Relaxed structures: I4/mmm In(001) on P63/mmc TiSe(10-10)

4 cells of In(001) on 2 of TiSe(10-10), with [010] along [0001]; the film is strained by +3.3% and +2.1% in the plane and −4.8% along its normal. The learned potential PET-MAD placed the film on the substrate, for up to three pairs of terminations. DFT then relaxed up to 6 Å on each side of the interface, with the rest of the substrate held and the rest of the film rigid, and the same atoms of each slab alone.

The interface (In20Se16Ti16), relaxed in r2SCAN+rVV10:
52
Lattice="0 6.7532 0 -6.8294 0 0 0 0 35.84" pbc="T T F"
Se -3.416 1.687 6.979
Se -0.001 1.687 6.979
Ti -5.125 0.195 8.26
Ti -1.71 0.195 8.26
Ti -5.123 3.178 8.258
Ti -1.709 3.178 8.258
Se -3.416 5.065 8.844
Se -0.001 5.065 8.844
Se -5.126 1.69 10.169
Se -1.712 1.69 10.169
Ti -3.418 3.418 10.965
Ti -0.003 3.418 10.965
Ti -3.418 6.711 10.962
Ti -0.003 6.711 10.962
Se -5.124 5.067 11.972
Se -1.709 5.067 11.972
Se -3.417 1.734 12.992
Se -0.004 1.731 12.991
Ti -5.121 0.034 13.933
Ti -1.714 0.034 13.935
Ti -5.128 3.373 14.094
Ti -1.707 3.37 14.108
Se -3.42 5.139 14.912
Se 0 5.144 14.912
Se -5.124 1.631 15.989
Se -1.71 1.622 16.011
Ti -3.417 3.412 16.723
Ti -0.003 3.413 16.719
Ti -6.814 6.679 16.978
Ti -3.434 6.676 16.97
Se -5.125 4.953 17.938
Se -1.71 4.973 17.885
In -6.732 2.008 19.332
In -3.497 1.99 19.335
In -3.422 5.96 20.221
In -0.008 5.983 20.214
In -1.7 3.714 21.265
In -5.128 1.461 21.988
In -1.723 0.957 22.181
In -5.14 4.597 22.278
In -3.431 2.825 24.352
In -0.016 2.825 24.352
In -3.431 6.202 24.352
In -0.016 6.202 24.352
In -5.137 1.129 26.604
In -1.723 1.129 26.604
In -5.137 4.506 26.604
In -1.723 4.506 26.604
In -3.43 2.823 28.877
In -0.015 2.823 28.877
In -3.43 6.199 28.877
In -0.015 6.199 28.877

The strained slab of I4/mmm In(001) alone (In20), relaxed in r2SCAN+rVV10:
20
Lattice="0 6.7532 0 -6.8294 0 0 0 0 22.4" pbc="T T F"
In -3.426 2.773 6.484
In -0.011 2.773 6.484
In -3.426 6.149 6.484
In -0.011 6.149 6.484
In -5.133 1.085 8.821
In -1.719 1.085 8.821
In -5.133 4.461 8.821
In -1.719 4.461 8.821
In -3.425 2.772 11.199
In -0.01 2.772 11.199
In -3.425 6.148 11.199
In -0.01 6.148 11.199
In -5.131 1.076 13.451
In -1.717 1.076 13.451
In -5.131 4.453 13.451
In -1.717 4.453 13.451
In -3.424 2.769 15.724
In -0.009 2.769 15.724
In -3.424 6.146 15.724
In -0.009 6.146 15.724
